Relaxed structures: amorphous Zn66Ga28In6 oxide

A learned potential made each cell by melting and quenching, and DFT then relaxed it at 0 K.

A cell of the glass, with its volume free (Ga13In3O55Zn31), relaxed in r2SCAN+rVV10:
102
Lattice="10.7839 0 0 0 10.7839 0 0 0 10.7839" pbc="T T T"
O 9.673 3.763 0.181
O 5.104 8.323 0.171
O 4.132 5.37 0.43
O 9.865 6.863 0.49
Zn 4.254 10.064 0.486
O 5.098 2.832 0.65
Zn 6.895 8.959 0.643
Ga 5.789 4.574 0.689
O 1.328 0.99 0.755
Ga 6.494 1.642 0.766
O 2.342 8.042 0.808
Zn 0.278 2.583 0.956
Ga 3.987 7.114 0.956
Zn 0.517 10.08 0.957
Zn 2.785 4.19 1.198
O 6.108 10.712 1.189
O 1.211 5.497 1.742
Zn 0.622 7.403 1.734
Zn 8.436 6.668 1.816
O 7.761 2.311 1.864
Zn 8.742 3.909 1.963
O 6.879 5.302 1.968
O 7.705 8.353 2.216
O 3.694 10.365 2.36
Zn 2.399 1.071 2.469
O 10.762 9.104 2.505
O 2.717 2.943 2.612
O 10.548 3.043 2.797
O 4.211 7.027 2.831
Zn 3.103 8.703 2.966
O 9.412 5.417 3.106
Zn 5.543 10.581 3.072
Ga 0.475 4.72 3.244
Zn 8.819 9.496 3.174
Zn 5.757 5.932 3.52
Zn 7.404 1.923 3.72
O 1.27 0.389 3.91
Zn 4.094 2.965 3.878
O 8.781 0.545 3.991
O 5.497 1.619 4.01
Zn 10.441 1.565 4.068
O 1.916 8.119 4.296
Ga 0.584 9.457 4.444
Zn 3.118 6.297 4.5
O 4.594 4.757 4.643
O 1.56 5.138 4.623
O 6.329 9.838 4.643
Ga 8.445 5.238 4.717
O 7.107 6.483 4.804
O 7.912 3.46 4.917
O 9.614 8.944 4.977
Zn 6.146 8.086 5.397
Zn 5.369 0.504 5.673
O 3.196 2.678 5.745
O 4.249 7.567 5.7
Zn 8.277 10.415 5.705
Zn 2.06 0.955 5.824
O 0.326 2.157 5.799
Zn 1.475 3.789 5.932
O 9.749 5.645 5.917
Zn 2.819 8.884 6.036
O 1.188 9.949 6.242
Ga 4.351 4.012 6.375
O 3.749 10.732 6.503
O 6.98 1.101 6.628
Ga 7.462 2.87 6.598
In 9.308 7.569 6.55
O 7.538 8.703 6.868
O 5.997 3.821 7.288
O 3.253 5.127 7.376
O 9.408 0.335 7.474
Ga 10.49 2.037 7.543
Zn 4.008 6.868 7.527
O 8.878 3.13 7.826
O 0.707 3.83 7.799
Zn 9.979 4.998 7.763
O 10.718 8.017 7.98
Zn 0.227 10.035 8.01
O 3.085 8.51 8.185
Zn 6.931 5.432 8.279
Ga 3.927 10.199 8.264
O 8.665 6.267 8.384
O 5.686 6.837 8.398
In 7.621 0.167 8.51
O 0.958 1.102 8.549
Ga 6.59 8.359 8.482
O 5.723 9.997 8.492
O 3.468 2.796 8.788
Ga 2.257 4.308 8.815
Zn 5.296 2.949 9.264
O 1.496 5.879 9.527
In 1.586 7.923 9.494
Zn 9.486 7.875 9.636
O 7.054 1.72 9.738
Zn 8.322 3.283 9.744
O 7.873 9.043 9.691
O 3.398 0.179 9.834
Ga 2.214 1.633 9.813
O 6.687 4.368 9.874
O 0.181 9.37 10.049
O 1.699 3.381 10.515
Zn 0.136 5.259 10.762

A cell of the glass, with its volume free (Ga13In3O55Zn31), relaxed in r2SCAN+rVV10:
102
Lattice="10.7047 0 0 0 10.7047 0 0 0 10.7047" pbc="T T T"
Ga 8.737 0.644 0.06
Zn 5.835 1.779 0.091
O 6.97 0.231 0.32
O 7.693 6.393 0.522
Zn 2.421 1.629 0.58
Zn 0.659 9.102 0.588
O 2.567 10.36 0.618
O 7.061 3.206 0.658
O 4.199 2.366 0.966
Zn 1.207 5.699 1.143
Zn 10.574 2.781 1.227
Zn 4.336 4.335 1.176
Zn 6.044 7.052 1.386
O 0.019 7.314 1.496
O 10.194 4.681 1.55
Ga 9.119 6.286 1.625
O 9.211 1.423 1.677
O 5.658 9.096 1.815
Zn 3.645 9.363 2.046
Ga 7.719 2.472 2.161
O 2.635 4.928 2.169
O 1.408 2.138 2.277
O 5.413 5.494 2.349
O 0.579 9.742 2.46
Zn 4.509 1.942 2.872
O 2.712 7.835 2.877
O 6.389 1.494 3.048
Ga 0.861 7.915 3.205
Zn 1.624 0.51 3.259
O 8.275 6.458 3.329
Zn 6.469 10.245 3.255
O 3.56 0.229 3.379
Zn 2.045 3.51 3.477
O 8.345 3.563 3.493
Zn 9.999 4.518 3.589
In 3.716 6.084 3.589
Zn 9.851 10.379 3.562
Zn 6.753 4.988 3.822
O 0.259 6.23 4.027
O 3.836 3.293 4.061
O 8.222 0.135 4.368
O 10.419 8.633 4.607
Ga 9.244 7.15 4.796
O 5.556 9.453 4.836
O 0.489 0.581 4.939
Zn 7.693 2.082 4.876
O 0.593 3.641 4.854
O 5.422 6.218 4.871
Ga 3.985 10.332 5.099
O 6.503 3.544 5.28
O 2.787 5.92 5.511
Zn 6.248 7.768 5.482
O 2.61 9.281 5.635
Zn 4.71 2.824 5.659
O 8.037 8.261 5.747
Ga 10.689 2.136 5.788
In 0.793 5.524 6.04
O 9.342 5.8 6.119
Ga 8.168 10.048 6.092
O 4.084 1.037 6.368
O 8.96 2.446 6.414
In 0.663 9.506 6.388
Zn 4.493 5.76 6.544
Zn 2.869 7.694 6.617
O 6.886 0.447 6.778
Zn 6.849 4.403 6.927
O 0.986 7.462 7.078
O 4.842 4.044 7.191
O 6.786 6.417 7.305
O 9.592 10.088 7.331
Zn 2.561 1.377 7.512
O 0.757 2.084 7.459
Ga 8.595 6.207 7.775
Zn 5.325 0.328 7.863
O 4.082 7.097 7.941
Zn 7.698 1.689 7.965
O 0.443 4.693 8.021
Zn 9.679 3.38 8.138
O 1.75 10.419 8.264
O 8.068 4.477 8.506
Zn 5.912 7.463 8.652
O 5.907 2.052 8.835
Zn 0.097 0.752 8.865
O 3.051 2.711 8.89
Ga 4.705 3.471 8.9
Zn 0.766 6.823 8.942
Zn 8.951 8.959 8.937
O 9.556 7.139 8.985
O 7.046 8.968 9.094
Ga 1.557 3.762 9.198
O 9.064 1.751 9.279
O 4.564 10.147 9.359
Ga 2.805 9.649 9.6
Zn 3.54 6.582 9.826
O 1.932 8.067 10.019
O 5.031 4.846 10.064
O 1.973 5.399 10.05
O 9.991 10.068 10.246
O 0.843 2.414 10.281
Zn 7.138 4.787 10.291
O 5.057 7.63 10.481
Ga 5.926 9.415 10.55

A cell of the glass, with its volume free (Ga13In3O55Zn31), relaxed in r2SCAN+rVV10:
102
Lattice="10.801 0 0 0 10.801 0 0 0 10.801" pbc="T T T"
Zn 8.016 4.689 0.139
Zn 10.742 6.686 0.13
O 8.651 2.931 0.242
Zn 2.605 3.204 0.172
O 0.676 2.765 0.329
O 9.754 8.361 0.479
Zn 3.065 8.673 0.548
O 5.723 1.874 0.604
Zn 4.772 5.48 0.57
O 1.466 5.501 0.73
Ga 7.582 1.611 0.783
Zn 1.203 0.887 0.873
In 7.931 7.41 0.911
O 6.63 5.711 1.038
O 4.779 9.961 1.122
O 10.289 0.061 1.156
O 9.342 5.742 1.202
Zn 0.224 4.196 1.571
O 4.262 7.238 1.551
Ga 4.48 0.91 1.658
O 2.843 1.812 1.688
Zn 0.071 9.125 2.025
O 1.756 8.274 2.051
Zn 2.631 6.101 2.164
O 7.107 8.806 2.191
O 4.098 4.6 2.356
Ga 5.253 8.511 2.514
O 7.782 1.367 2.584
Zn 8.232 10.371 2.916
Zn 5.726 5.517 2.983
Zn 8.856 4.988 3.065
Zn 3.299 3.028 3.267
O 10.378 3.859 3.27
O 4.935 1.595 3.385
O 7.04 4.149 3.5
Ga 6.629 2.346 3.6
O 9.654 9.254 3.558
O 4.119 9.471 3.614
O 2.021 6.167 3.993
O 5.845 7.203 3.958
O 8.837 6.573 4.081
In 2.505 8.224 4.062
Zn 7.717 8.158 4.194
Zn 5.224 10.686 4.546
Zn 0.67 4.583 4.607
O 7.07 10.128 4.573
O 2.395 3.551 4.857
O 1.446 9.748 4.96
Ga 10.435 9.578 5.182
O 6.823 2.236 5.464
Zn 6.984 4.341 5.488
In 3.201 5.331 5.58
Zn 7.948 0.59 5.779
O 3.65 7.499 5.755
O 9.834 0.353 5.903
Ga 9.246 6.452 5.873
Ga 5.687 7.145 5.886
O 5.325 5.268 6.024
O 0.157 5.647 6.123
O 7.547 7.585 6.245
Zn 2.59 10.567 6.206
O 4.441 0.347 6.265
O 10.076 8.22 6.457
O 8.394 4.881 6.569
Zn 5.318 2.071 6.716
O 3.875 3.248 7.301
O 5.296 8.086 7.536
Zn 8.392 8.89 7.498
Zn 5.525 10.002 7.463
O 7.361 10.542 7.483
Zn 10.613 0.544 7.636
O 1.753 0.879 7.611
O 3.086 5.818 7.703
Ga 3.436 7.716 7.713
O 2.331 9.209 7.823
Ga 2.293 2.608 8.044
Zn 10.766 5.232 7.954
Zn 0.491 8.377 8.088
Zn 7.623 4.338 8.229
Ga 4.511 4.698 8.285
O 6.458 2.544 8.362
O 0.925 3.651 8.567
Zn 7.815 1.174 8.692
O 9.943 9.678 8.699
O 9.646 1.609 8.838
O 6.09 5.357 8.903
O 0.627 6.755 9.097
O 4.752 10.636 9.14
Ga 2.824 10.709 9.098
O 9.286 4.672 9.259
Zn 5.689 7.211 9.305
O 3.122 1.842 9.577
Zn 5.078 1.847 9.569
Zn 2.336 5.985 9.733
O 3.686 7.528 9.684
Ga 10.213 3.067 9.759
O 7.094 8.259 9.972
O 3.734 4.519 10.072
O 7.795 0.102 10.501
Zn 6.067 9.83 10.458
Ga 9.547 10.066 10.457
O 1.987 10.186 10.619

A cell of the glass, with its volume free (Ga14In2O55Zn31), relaxed in r2SCAN+rVV10:
102
Lattice="10.698 0 0 0 10.698 0 0 0 10.698" pbc="T T T"
O 5.982 4.264 0.243
O 8.774 5.485 0.198
O 3.234 8.147 0.223
Zn 7.679 0.276 0.455
Ga 10.359 1.822 0.482
Zn 2.538 6.378 0.643
O 1.092 5.016 0.749
O 8.404 2.083 0.865
O 3.808 10.582 0.942
O 5.865 1.407 1.033
Zn 5.766 6.093 1.183
Ga 10.508 9.046 1.26
O 6.552 9.533 1.266
O 10.215 0.167 1.428
Zn 2.631 1.373 1.509
Ga 5.261 3.072 1.472
O 3.401 3.162 1.514
O 8.996 8.148 1.711
O 3.965 5.941 1.819
Ga 2.884 9.186 1.92
Zn 8.919 6.19 1.959
O 10.69 2.71 2.236
O 1.263 8.259 2.165
Ga 5.264 10.609 2.185
Ga 0.701 4.399 2.481
O 7.008 6.562 2.547
Ga 7.366 8.415 2.527
Zn 8.531 2.728 2.635
O 2.165 0.177 2.943
O 10.324 5.731 3.144
O 4.367 9.021 3.067
O 5.354 3.735 3.227
Ga 3.744 4.773 3.196
In 0.18 0.783 3.441
O 5.845 0.694 3.764
O 2.026 4.419 3.775
O 8.111 4.09 3.864
O 8.93 1.428 4.146
Zn 6.519 5.344 4.064
Zn 0.642 8.07 4.145
O 7.188 8.984 4.228
O 10.247 9.64 4.198
O 4.537 5.912 4.547
Zn 5.493 2.331 4.727
Zn 4.112 7.825 4.679
Zn 9.196 5.628 4.812
Zn 2.828 10.619 4.775
Zn 8.627 10.224 4.923
O 2.343 8.661 5.079
Ga 5.849 10.083 5.176
O 1.229 1.17 5.324
Zn 0.982 5.13 5.302
Ga 8.607 2.806 5.396
O 7.514 6.225 5.646
O 0.003 6.809 5.573
O 4.33 0.229 5.93
O 4.118 2.975 5.93
O 10.029 4.035 5.858
O 6.854 2.99 6.019
Zn 4.165 4.967 6.151
O 5.267 8.445 6.184
Zn 2.315 2.627 6.29
Zn 7.205 8.016 6.359
O 7.359 10.198 6.416
O 2.289 4.787 6.678
Ga 0.089 0.909 6.801
Zn 1.62 8.981 6.802
Zn 7.074 4.775 6.885
O 9.16 1.769 6.982
O 10.592 9.856 7.341
Zn 10.29 6.917 7.438
Zn 4.452 9.769 7.528
Zn 5.125 2.779 7.669
O 5.287 4.838 7.685
O 1.102 2.179 7.754
Zn 10.136 3.496 7.79
Zn 7.621 0.746 7.877
O 1.61 7.463 8.036
Ga 2.009 5.694 8.224
O 8.702 7.804 8.155
O 2.599 10.037 8.235
O 8.149 4.769 8.447
O 0.196 5.31 8.547
O 6.555 2.043 8.838
Zn 2.234 1.084 8.942
Ga 9.594 9.333 8.857
O 3.805 2.271 9.147
O 5.497 10.001 9.102
Zn 5.022 5.397 9.446
Zn 7.847 6.511 9.392
O 8.599 0.012 9.479
Zn 2.003 8.726 9.548
O 3.071 5.263 9.658
O 9.937 3.11 9.813
Zn 5.088 0.99 9.911
In 7.712 3.387 9.971
O 6.052 6.939 10.115
O 0.134 8.774 10.141
Ga 10.372 4.88 10.259
Zn 2.719 3.434 10.366
Zn 5.146 8.672 10.387
O 1.482 1.76 10.657

A cell of the glass, with its volume free (Ga13In3O55Zn31), relaxed in r2SCAN+rVV10:
102
Lattice="10.7659 0 0 0 10.7659 0 0 0 10.7659" pbc="T T T"
O 10.285 1.614 0.072
O 2.417 2.101 0.258
O 2.436 7.381 0.316
Ga 6.422 7.597 0.646
Zn 0.703 3.122 0.748
Zn 4.425 10.1 0.82
O 5.833 0.622 0.984
O 2.811 4.708 1.017
O 5.535 3.472 1.144
O 2.518 9.847 1.186
Zn 4.523 5.496 1.287
O 10.649 8.212 1.325
Zn 3.739 2.768 1.473
O 8.6 10.198 1.463
O 5.147 8.501 1.694
Zn 9.798 1.075 1.845
Ga 1.721 8.259 1.929
O 7.671 7.45 2.098
Ga 7.094 0.253 2.257
Ga 9.156 8.577 2.354
Ga 6.721 3.316 2.52
O 0.255 3.791 2.556
O 7.902 4.703 2.672
Zn 1.812 4.973 2.654
Zn 2.316 0.191 2.839
O 8.004 1.822 2.812
O 2.135 6.804 2.995
O 2.955 2.086 3.08
O 5.214 5.699 3.055
O 0.331 0.784 3.167
Ga 6.954 6.174 3.293
Ga 5.182 9.133 3.425
Zn 9.537 4.534 3.64
Zn 1.141 2.462 3.721
O 1.495 9.172 3.716
O 6.644 10.201 3.801
O 3.91 10.397 3.982
O 5.948 2.76 4.093
O 9.574 8.728 4.124
Zn 3.715 6.303 4.297
O 2.786 4.562 4.399
Zn 0.828 7.399 4.429
Zn 4.032 3.077 4.453
O 10.396 5.881 4.712
O 4.773 7.903 4.704
Zn 10.617 10.361 4.664
Ga 7.537 1.931 4.846
O 7.366 6.489 5.055
O 8.548 3.53 5.323
Zn 4.984 0.498 5.435
Zn 1.216 4.8 5.497
In 2.806 9.148 5.451
O 0.805 2.77 5.606
O 9.12 0.879 5.672
O 2.395 7.073 5.788
In 9.127 7.451 5.811
Zn 6.16 7.881 5.986
O 3.898 2.051 6.097
O 1.215 10.542 6.201
O 6.56 1.301 6.334
Ga 9.861 2.506 6.251
Zn 7.465 4.944 6.386
Zn 2.158 1.426 6.569
O 0.153 8.08 6.629
O 7.685 8.907 6.651
O 4.334 9.887 6.691
Zn 7.85 0.01 7.128
Zn 5.372 2.721 7.22
O 5.797 4.571 7.151
O 0.804 5.198 7.304
Ga 1.422 6.968 7.488
O 8.511 6.241 7.57
Zn 0.191 9.721 7.696
O 5.643 7.418 7.854
O 9.918 3.031 7.988
Ga 4.487 8.81 8.133
Zn 1.134 3.584 8.268
Zn 4.799 5.733 8.334
O 2.815 7.942 8.341
O 2.018 1.941 8.422
Zn 7.704 7.898 8.416
O 9.397 9.22 8.825
In 9.756 5.208 8.887
O 3.202 4.96 9.046
O 7.744 0.799 9.065
O 5.265 2.724 9.214
O 0.491 6.81 9.278
Zn 8.947 2.318 9.549
Zn 3.366 2.993 9.496
O 1.089 9.864 9.494
O 4.222 9.775 9.682
Zn 6.071 1.194 9.94
O 8.266 4.099 9.935
Zn 1.285 0.911 10.001
Ga 2.566 8.887 10
O 0.604 4.391 10.09
O 7.138 8.601 10.118
Zn 6.402 4.21 10.187
Zn 10.544 8.385 10.161
Zn 8.367 10.106 10.217
Ga 1.975 5.727 10.274
O 5.716 6.06 10.638

A cell of the glass, with its volume free (Ga13In3O55Zn31), relaxed in r2SCAN+rVV10:
102
Lattice="10.8537 0 0 0 10.8537 0 0 0 10.8537" pbc="T T T"
O 5.265 4.474 0.033
O 7.705 6.988 0.013
O 8.375 10.362 0.007
O 3.202 9.778 0.096
O 3.926 1.753 0.197
O 2.035 7.189 0.169
O 6.866 2.015 0.324
O 10.213 2.143 0.317
O 10.665 5.716 0.601
Zn 6.171 6.133 0.785
Ga 3.597 8.033 0.765
Ga 5.267 2.839 0.893
O 10.78 8.904 0.882
Ga 3.292 0.387 1.325
O 8.471 3.881 1.579
Zn 0.661 7.346 1.735
In 9.235 9.853 1.822
Zn 0.278 2.009 2.014
Ga 9.98 4.906 2.125
O 1.827 0.777 2.402
O 4.642 0.01 2.485
O 3.672 7.971 2.575
O 5.615 3.017 2.662
O 6.104 6.017 2.673
Ga 7.485 2.964 2.847
O 0.348 3.745 2.886
O 9.278 6.428 2.91
O 10.105 0.623 3.048
O 1.093 6.476 3.393
O 3.38 4.807 3.522
Zn 4.399 6.431 3.505
O 7.41 1.322 3.571
Ga 7.644 5.94 3.593
O 8.375 9.268 3.551
Zn 4.204 9.437 3.68
Ga 1.596 4.769 3.826
O 0.385 9.065 3.783
Ga 0.853 10.818 3.834
Zn 5.567 0.965 3.901
O 8.084 4.173 4.122
Zn 4.665 3.683 4.249
Zn 9.661 7.886 4.297
Zn 8.764 0.394 4.532
Zn 1.502 7.842 4.712
Zn 6.963 8.907 4.839
O 7.719 7.066 5.065
O 4.332 1.95 5.183
O 2.891 9.448 5.189
O 5.491 10.125 5.157
O 4.984 7.215 5.252
O 1.192 0.796 5.53
O 1.35 4.189 5.591
Zn 3.212 0.506 5.74
O 9.336 2.09 5.717
O 5.941 4.287 5.689
Ga 7.8 3.319 5.766
Zn 0.328 2.613 5.906
O 8.013 10.232 6.129
O 10.315 7.696 6.232
Ga 3.788 8.188 6.246
O 2.27 7.046 6.327
In 6.432 6.218 6.481
O 6.898 1.926 6.723
Zn 6.221 0.011 6.847
Zn 5.133 2.808 6.761
Zn 2.099 5.181 6.947
O 8.51 4.588 6.954
Zn 9.352 6.269 7.147
Zn 9.068 8.985 7.195
Zn 8.727 1.002 7.256
Zn 0.866 7.648 7.664
In 1.075 0.279 7.777
O 3.207 0.53 7.769
O 7.886 7.563 7.766
O 4.554 8.43 7.884
O 0.327 2.538 7.994
O 9.968 10.475 8.027
Zn 9.519 3.485 8.219
O 5.813 5.897 8.394
O 1.667 9.122 8.521
O 4.847 3.151 8.597
O 2.69 5.603 8.687
O 5.823 0.047 8.845
O 10.764 6.214 8.782
Zn 4.152 6.802 8.918
Zn 3.587 9.719 8.91
Zn 4.324 1.37 9.142
O 8.485 1.655 9.147
Zn 6.458 4.274 9.201
Zn 6.765 7.551 9.321
O 8.39 4.312 9.64
Zn 3.612 4.134 9.761
O 1.057 0.522 9.923
Zn 9.934 0.345 9.965
Ga 7.148 0.573 9.994
Zn 0.953 2.467 9.955
Ga 1.244 5.696 10.133
Zn 9.219 6.153 10.188
Zn 1.194 9.382 10.422
O 1.882 3.978 10.556
O 4.982 7.436 10.588
Ga 8.558 2.89 10.826
